Relaxed structures from a DFT study of an O vacancy holding one H in amorphous In-Ga-Zn oxide (In:Ga:Zn = 2:3:1)

They can include metastable forms and reference structures, such as a clean host or a free molecule. Learned potentials proposed many of the starting structures, and made any amorphous part.

A periodic cell (Ga36HIn24O101Zn12, charge +1), relaxed in r2SCAN:
174
Lattice="12.9229 0 0 0 12.9229 0 0 0 12.9229" pbc="T T T"
Zn 12.548 3.496 0.002
O 3.538 2.294 0.117
Ga 2.895 4.047 0.219
O 7.434 8.401 0.161
Zn 6.322 4.49 0.436
O 1.168 4.563 0.452
O 1.786 7.77 0.528
O 8.627 2.68 0.686
Ga 9.581 4.231 0.847
O 8.147 5.521 0.835
Zn 1.362 11.422 0.756
Ga 12.187 8.822 0.994
Zn 10.198 11.439 1.017
O 6.253 1.148 1.132
Ga 2.929 9.088 1.13
O 10.444 9.528 1.146
O 5.662 11.018 1.137
O 4.567 8.401 1.156
O 3.572 12.57 1.159
O 11.639 2.319 1.308
Ga 7.036 12.315 1.323
Ga 12.114 0.58 1.42
Ga 2.609 1.172 1.372
O 0.982 0.317 1.494
Zn 4.797 6.592 1.453
O 3.661 5.082 1.582
O 8.842 12.83 1.622
In 1.11 6.191 1.719
O 12.141 7.171 1.805
In 6.397 9.139 1.83
Ga 7.339 2.396 1.946
O 0.166 10.205 1.872
O 6.185 3.819 2.191
O 2.653 2.608 2.544
O 8.155 10.02 2.613
O 2.877 10.199 2.616
O 11.283 12.291 2.595
O 9.956 4.33 2.69
Zn 7.842 6.056 2.731
O 6.301 7.192 2.757
Ga 9.648 9.017 2.782
O 12.886 4.637 2.899
In 4.466 11.557 2.92
Zn 11.573 2.992 3.076
In 4.263 3.854 3.224
O 6.578 12.377 3.235
In 11.153 6.028 3.253
O 9.386 7.241 3.354
Ga 1.29 3.47 3.49
O 2.007 7.086 3.455
Ga 12.335 10.769 3.513
In 9.534 0.275 3.572
O 7.98 1.958 3.629
O 5.687 9.874 3.901
O 0.232 2.107 3.975
Zn 2.228 9.075 3.991
O 10.859 9.729 3.997
H 0.503 6.727 4.099
O 4.219 0.331 4.199
Zn 7.401 10.807 4.255
In 6.172 1.087 4.489
O 10.528 1.905 4.511
O 2.518 4.394 4.508
O 4.731 5.829 4.503
O 7.658 5.225 4.612
O 12.594 6.674 4.637
In 5.483 7.922 4.607
In 9.091 3.516 4.682
O 5.459 3.059 4.776
O 0.609 9.696 4.843
Ga 2.923 6.274 4.867
O 12.433 11.996 4.95
O 8.854 11.907 5.051
O 10.383 5.223 5.239
O 3.53 8.284 5.341
Ga 6.028 4.705 5.39
In 12.364 1.107 5.536
In 8.792 6.783 5.63
O 8.643 8.864 5.677
O 2.792 11.045 5.917
In 3.28 0.524 5.969
In 10.42 9.948 6.039
Ga 0.963 11.334 5.966
Ga 11.988 4.828 6.246
In 0.29 7.854 6.173
O 6.804 0.569 6.401
O 1.964 6.237 6.45
O 6.533 7.549 6.387
O 1.293 0.383 6.461
O 8.147 3.293 6.607
In 1.584 3.975 6.656
O 3.167 2.559 6.785
Ga 3.237 9.458 6.824
Ga 8.387 12.278 6.846
O 7.036 10.87 7.029
O 5.535 4.96 7.104
O 11.776 8.885 7.174
Ga 7.483 9.025 7.295
O 12.324 6.24 7.392
O 9.984 11.416 7.437
O 11.67 1.149 7.494
O 10.92 3.786 7.456
O 1.653 8.71 7.548
Ga 7.305 1.91 7.587
O 8.745 6.063 7.636
O 0.094 11.155 7.608
Ga 9.195 4.295 7.797
Ga 5.517 11.657 7.818
O 4.141 12.916 7.777
Ga 5.678 6.593 7.979
O 4.561 10.065 7.981
O 8.702 0.802 8.092
O 4.034 7.466 8.168
Zn 1.956 1.16 8.328
In 4.344 3.548 8.296
Ga 2.356 6.711 8.278
O 9.039 9.021 8.317
O 0.844 2.745 8.417
Ga 12.155 12.546 8.378
Ga 11.952 2.764 8.598
O 2.58 4.797 8.591
Ga 0.062 9.558 8.553
O 6.221 2.685 8.811
O 6.648 7.967 8.918
Ga 9.841 10.582 9.144
Ga 12.371 6.124 9.208
O 6.136 12.644 9.258
In 8.836 7.252 9.439
O 0.745 0.045 9.483
O 8.974 3.759 9.538
Ga 9.691 0.894 9.642
O 3.386 2.026 9.595
O 5.375 5.355 9.626
O 1.046 7 9.644
Ga 4.417 0.458 9.745
In 4.819 8.897 9.714
O 11.449 9.767 9.704
O 10.899 12.387 9.747
O 12.369 4.402 9.853
O 1.336 9.841 9.94
O 10.906 6.842 10.022
O 11.07 2.074 10.117
O 8.347 11.159 10.052
In 1.63 3.614 10.232
In 7.025 4.086 10.235
Ga 1.607 11.57 10.501
O 3.377 12.005 10.498
Zn 10.544 4.1 10.698
Ga 7.236 12.581 10.781
O 7.983 5.934 10.871
O 3.624 7.639 10.915
O 8.469 1.055 10.998
Ga 11.079 8.455 10.959
Ga 4.395 5.973 11.09
O 9.261 8.55 11.148
O 5.67 10.133 11.118
In 12.429 0.653 11.247
O 3.14 4.664 11.421
In 1.617 8.312 11.377
O 5.408 0.356 11.511
O 0.636 2.397 11.648
In 7.725 9.875 11.635
O 6.113 3.281 11.917
O 0.61 11.972 11.963
O 12.473 8.528 12.115
In 4.405 11.41 12.316
Ga 7.522 6.742 12.421
O 10.852 4.453 12.527
O 5.654 6.122 12.527
O 7.662 11.809 12.498
Ga 5.276 1.799 12.593
O 2.638 10.197 12.595
O 11.037 0.061 12.822
Zn 9.275 1 12.803

A periodic cell (Ga36HIn24O101Zn12, charge +1), relaxed in HSE06:
174
Lattice="12.9229 0 0 0 12.9229 0 0 0 12.9229" pbc="T T T"
Zn 12.558 3.513 0.014
O 3.542 2.308 0.124
O 7.406 8.402 0.143
Ga 2.897 4.059 0.223
Zn 6.345 4.48 0.416
O 1.177 4.581 0.473
O 1.784 7.782 0.516
O 8.638 2.685 0.705
O 8.151 5.529 0.829
Zn 1.361 11.428 0.771
Ga 9.584 4.237 0.857
Ga 12.176 8.826 0.997
Zn 10.209 11.453 1.032
O 6.268 1.156 1.097
Ga 2.932 9.095 1.123
O 5.654 11.016 1.129
O 4.558 8.398 1.184
O 10.445 9.538 1.181
O 3.585 12.588 1.168
O 11.672 2.33 1.329
Ga 7.02 12.323 1.302
Ga 12.12 0.59 1.427
Ga 2.616 1.181 1.378
O 0.988 0.332 1.49
Zn 4.817 6.59 1.454
O 3.676 5.081 1.578
O 8.829 12.822 1.619
In 1.107 6.214 1.72
O 12.143 7.175 1.804
In 6.389 9.143 1.82
Ga 7.334 2.392 1.944
O 0.149 10.208 1.883
O 6.171 3.803 2.165
O 2.655 2.614 2.55
O 8.142 9.992 2.622
O 2.873 10.206 2.609
O 11.275 12.313 2.599
O 9.965 4.351 2.693
Zn 7.866 6.088 2.732
O 6.314 7.207 2.765
Ga 9.651 9.028 2.814
O 12.899 4.658 2.911
In 4.456 11.567 2.909
Zn 11.588 3.007 3.091
In 4.265 3.857 3.211
O 6.54 12.406 3.203
In 11.17 6.033 3.26
O 2.006 7.093 3.449
O 9.415 7.245 3.364
Ga 1.303 3.494 3.493
Ga 12.336 10.767 3.527
In 9.528 0.293 3.562
O 7.973 1.964 3.627
O 5.672 9.881 3.884
O 0.244 2.155 4.021
Zn 2.23 9.092 3.999
O 10.837 9.776 4.037
H 0.496 6.778 4.089
O 4.225 0.313 4.233
Zn 7.372 10.848 4.211
In 6.166 1.092 4.492
O 10.531 1.906 4.499
O 2.538 4.406 4.502
O 4.733 5.849 4.496
O 7.665 5.22 4.616
O 12.593 6.721 4.628
In 5.482 7.94 4.602
O 5.467 3.072 4.747
In 9.097 3.509 4.679
Ga 2.923 6.281 4.858
O 0.602 9.684 4.86
O 12.532 12.035 4.895
O 8.797 11.955 5.021
O 10.399 5.207 5.242
O 3.533 8.286 5.342
Ga 6.015 4.72 5.373
In 12.39 1.102 5.534
In 8.804 6.739 5.642
O 8.66 8.797 5.703
O 2.79 11.025 5.932
In 3.285 0.526 5.988
Ga 0.974 11.323 5.969
In 10.41 9.868 6.084
In 0.305 7.839 6.192
Ga 11.995 4.815 6.263
O 6.799 0.584 6.393
O 1.973 6.24 6.448
O 6.507 7.558 6.381
O 1.312 0.383 6.491
O 8.182 3.281 6.606
In 1.595 3.968 6.656
O 3.18 2.569 6.772
Ga 3.232 9.443 6.835
Ga 8.365 12.268 6.824
O 7.02 10.854 7.027
O 5.538 4.959 7.094
O 11.792 8.857 7.195
Ga 7.474 9.007 7.295
O 12.337 6.229 7.398
O 9.945 11.38 7.401
O 11.691 1.144 7.478
O 10.929 3.783 7.469
Ga 7.319 1.911 7.575
O 8.758 6.052 7.643
O 1.648 8.709 7.563
O 0.066 11.15 7.59
Ga 9.204 4.285 7.806
Ga 5.508 11.628 7.835
O 4.15 12.896 7.776
Ga 5.664 6.591 7.964
O 4.545 10.048 8.005
O 8.694 0.782 8.086
O 4.024 7.453 8.177
Zn 1.95 1.151 8.345
In 4.348 3.537 8.281
Ga 2.355 6.691 8.281
O 9.023 9.014 8.327
O 0.852 2.742 8.433
Ga 12.169 12.552 8.379
Ga 11.963 2.755 8.595
O 2.587 4.781 8.584
Ga 0.055 9.567 8.558
O 6.232 2.703 8.784
O 6.637 7.955 8.906
Ga 9.832 10.589 9.132
Ga 12.368 6.12 9.212
O 6.125 12.622 9.267
In 8.839 7.25 9.441
O 0.736 0.029 9.499
O 8.967 3.763 9.545
Ga 9.689 0.873 9.63
O 3.399 2.014 9.578
O 5.366 5.348 9.622
Ga 4.412 0.441 9.743
O 1.052 6.976 9.652
In 4.822 8.874 9.719
O 11.433 9.764 9.697
O 10.885 12.368 9.708
O 12.366 4.399 9.85
O 10.907 6.853 10.015
O 1.309 9.835 9.962
O 11.077 2.047 10.1
O 8.347 11.15 10.058
In 1.63 3.618 10.226
In 7.016 4.095 10.217
Ga 1.602 11.557 10.528
O 3.365 12.004 10.508
Zn 10.551 4.076 10.698
Ga 7.237 12.572 10.777
O 7.962 5.946 10.858
O 3.619 7.631 10.914
O 8.48 1.03 10.992
Ga 11.068 8.46 10.956
Ga 4.391 5.964 11.085
O 5.659 10.116 11.114
O 9.251 8.543 11.153
In 12.445 0.666 11.255
O 3.127 4.663 11.42
In 1.604 8.292 11.371
O 5.394 0.356 11.506
O 0.63 2.415 11.636
In 7.712 9.869 11.624
O 6.128 3.274 11.896
O 0.606 11.985 11.975
O 12.457 8.53 12.118
In 4.409 11.408 12.31
Ga 7.514 6.743 12.414
O 10.844 4.436 12.527
O 5.651 6.112 12.521
O 7.641 11.795 12.487
Ga 5.272 1.806 12.576
O 2.645 10.216 12.604
O 11.049 0.087 12.823
Zn 9.272 1.006 12.804
